Relaxed structures: Fm-3m GeTe(100) on F-43m InP(100)

2 cells of GeTe(100) on 2 of InP(100), with [010] along [001]; the film is strained by −1.0% and −1.0% in the plane and +0.2% along its normal. The learned potential PET-MAD placed the film on the substrate, for up to three pairs of terminations. DFT then relaxed up to 6 Å on each side of the interface, with the rest of the substrate held and the rest of the film rigid, and the same atoms of each slab alone.

The interface (16 Ge, 16 In, 16 P and 16 Te atoms), relaxed in r2SCAN+rVV10:
64
Lattice="4.162 4.162 0 -4.162 4.162 0 0 0 57.6" pbc="T T F"
In -0.001 0.005 6.51
P 0.001 2.387 6.718
P 0.001 5.946 6.715
In -2.08 6.242 8.27
In 2.078 6.242 8.271
P -2.088 4.161 9.759
P 2.088 4.16 9.759
In 0 0 11.222
In 0 4.162 11.222
P 0 2.081 12.694
P 0 6.243 12.694
In -2.081 2.081 14.165
In 2.081 2.081 14.165
P -2.081 4.162 15.637
P 2.081 4.162 15.637
In 0 0 17.108
In 0 4.162 17.108
P 0 2.081 18.58
P 0 6.243 18.58
In -2.081 2.081 20.051
In 2.081 2.081 20.051
P -2.081 4.162 21.523
P 2.081 4.162 21.523
In 0 0 22.994
In 0 4.162 22.994
P 0.004 2.099 24.467
P 0.004 6.225 24.465
In -2.076 6.244 25.95
In 2.084 6.238 25.95
P -2.397 4.159 27.44
P 2.415 4.16 27.443
In 0.009 4.161 28.011
Ge -2.387 4.162 30.077
Ge 2.397 4.164 30.098
Te 0.015 2.15 30.257
Te 0.016 6.15 30.258
Te 2.126 4.14 33.242
Ge -0.032 2.263 33.297
Te -2.083 4.143 33.251
Ge -0.11 6.254 33.33
Te 0.019 2.074 36.217
Ge -2.062 4.155 36.217
Ge 2.1 4.155 36.217
Te 0.019 6.236 36.217
Ge 0.019 2.074 39.195
Te -2.062 4.155 39.195
Te 2.1 4.155 39.195
Ge 0.019 6.236 39.195
Te 0.019 2.074 42.173
Ge -2.062 4.155 42.173
Ge 2.1 4.155 42.173
Te 0.019 6.236 42.173
Ge 0.019 2.074 45.152
Te -2.062 4.155 45.152
Te 2.1 4.155 45.152
Ge 0.019 6.236 45.152
Te 0.022 1.991 48.149
Te 0.022 6.153 48.149
Ge -2.067 4.23 48.276
Ge 2.095 4.23 48.276
Ge 0.019 2.226 50.931
Ge 0.019 6.388 50.931
Te -2.061 4.052 51.121
Te 2.101 4.052 51.121

The strained slab of Fm-3m GeTe(100) alone (16 Ge and 16 Te atoms), relaxed in r2SCAN+rVV10:
32
Lattice="4.162 4.162 0 -4.162 4.162 0 0 0 34.56" pbc="T T F"
Te 0.093 2.057 6.846
Te 0.093 6.219 6.846
Ge -2.219 4.154 7.043
Ge 1.943 4.154 7.043
Ge -0.075 2.072 9.677
Ge -0.075 6.234 9.677
Te -1.993 4.145 9.8
Te 2.169 4.145 9.8
Te 0.027 2.068 12.818
Ge -2.054 4.149 12.818
Ge 2.108 4.149 12.818
Te 0.027 6.23 12.818
Ge 0.027 2.068 15.796
Te -2.054 4.149 15.796
Te 2.108 4.149 15.796
Ge 0.027 6.23 15.796
Te 0.027 2.068 18.774
Ge -2.054 4.149 18.774
Ge 2.108 4.149 18.774
Te 0.027 6.23 18.774
Ge 0.027 2.068 21.753
Te -2.054 4.149 21.753
Te 2.108 4.149 21.753
Ge 0.027 6.23 21.753
Te 0.029 1.985 24.75
Te 0.029 6.147 24.75
Ge -2.059 4.224 24.877
Ge 2.103 4.224 24.877
Ge 0.026 2.22 27.532
Ge 0.026 6.382 27.532
Te -2.053 4.046 27.722
Te 2.109 4.046 27.722

The interface (16 Ge, 16 In, 16 P and 16 Te atoms), relaxed in r2SCAN+rVV10:
64
Lattice="4.162 4.162 0 -4.162 4.162 0 0 0 60.48" pbc="T T F"
P 0.004 6.188 6.881
In -1.606 6.25 8.703
In 1.603 6.253 8.713
P -2.086 4.17 10.114
P 2.081 4.167 10.111
In -0.003 0.025 11.61
In -0.002 4.137 11.605
P 0 2.081 13.074
P 0 6.243 13.074
In -2.081 2.081 14.546
In 2.081 2.081 14.546
P -2.081 4.162 16.017
P 2.081 4.162 16.017
In 0 0 17.488
In 0 4.162 17.488
P 0 2.081 18.96
P 0 6.243 18.96
In -2.081 2.081 20.432
In 2.081 2.081 20.432
P -2.081 4.162 21.903
P 2.081 4.162 21.903
In 0 0 23.375
In 0 4.162 23.375
P 0 2.081 24.846
P 0 6.243 24.846
In -2.076 2.161 26.277
In 2.072 2.144 26.367
P -2.097 4.171 27.815
P 2.027 4.311 27.775
In -0.018 4.214 29.349
In 4.102 4.167 29.276
P 0.782 2.088 30.505
Ge -1.005 6.308 30.774
Ge 0.374 2.134 32.846
Te -1.815 3.609 32.934
Te 2.658 3.674 32.953
Ge -1.672 3.64 35.62
Ge 2.798 3.407 35.743
Te 0.433 1.383 35.998
Te 0.45 5.523 35.997
Ge 0.388 1.326 38.894
Te -1.693 3.407 38.894
Te 2.469 3.407 38.894
Ge 0.388 5.488 38.894
Te 0.388 1.326 41.872
Ge -1.693 3.407 41.872
Ge 2.469 3.407 41.872
Te 0.388 5.488 41.872
Ge 0.388 1.326 44.85
Te -1.693 3.407 44.85
Te 2.469 3.407 44.85
Ge 0.388 5.488 44.85
Te 0.388 1.326 47.828
Ge -1.693 3.407 47.828
Ge 2.469 3.407 47.828
Te 0.388 5.488 47.828
Te -1.691 3.324 50.826
Te 2.471 3.324 50.826
Ge 0.382 1.401 50.952
Ge 0.382 5.563 50.952
Ge -1.694 3.559 53.608
Ge 2.468 3.558 53.608
Te 0.388 1.222 53.798
Te 0.388 5.384 53.798
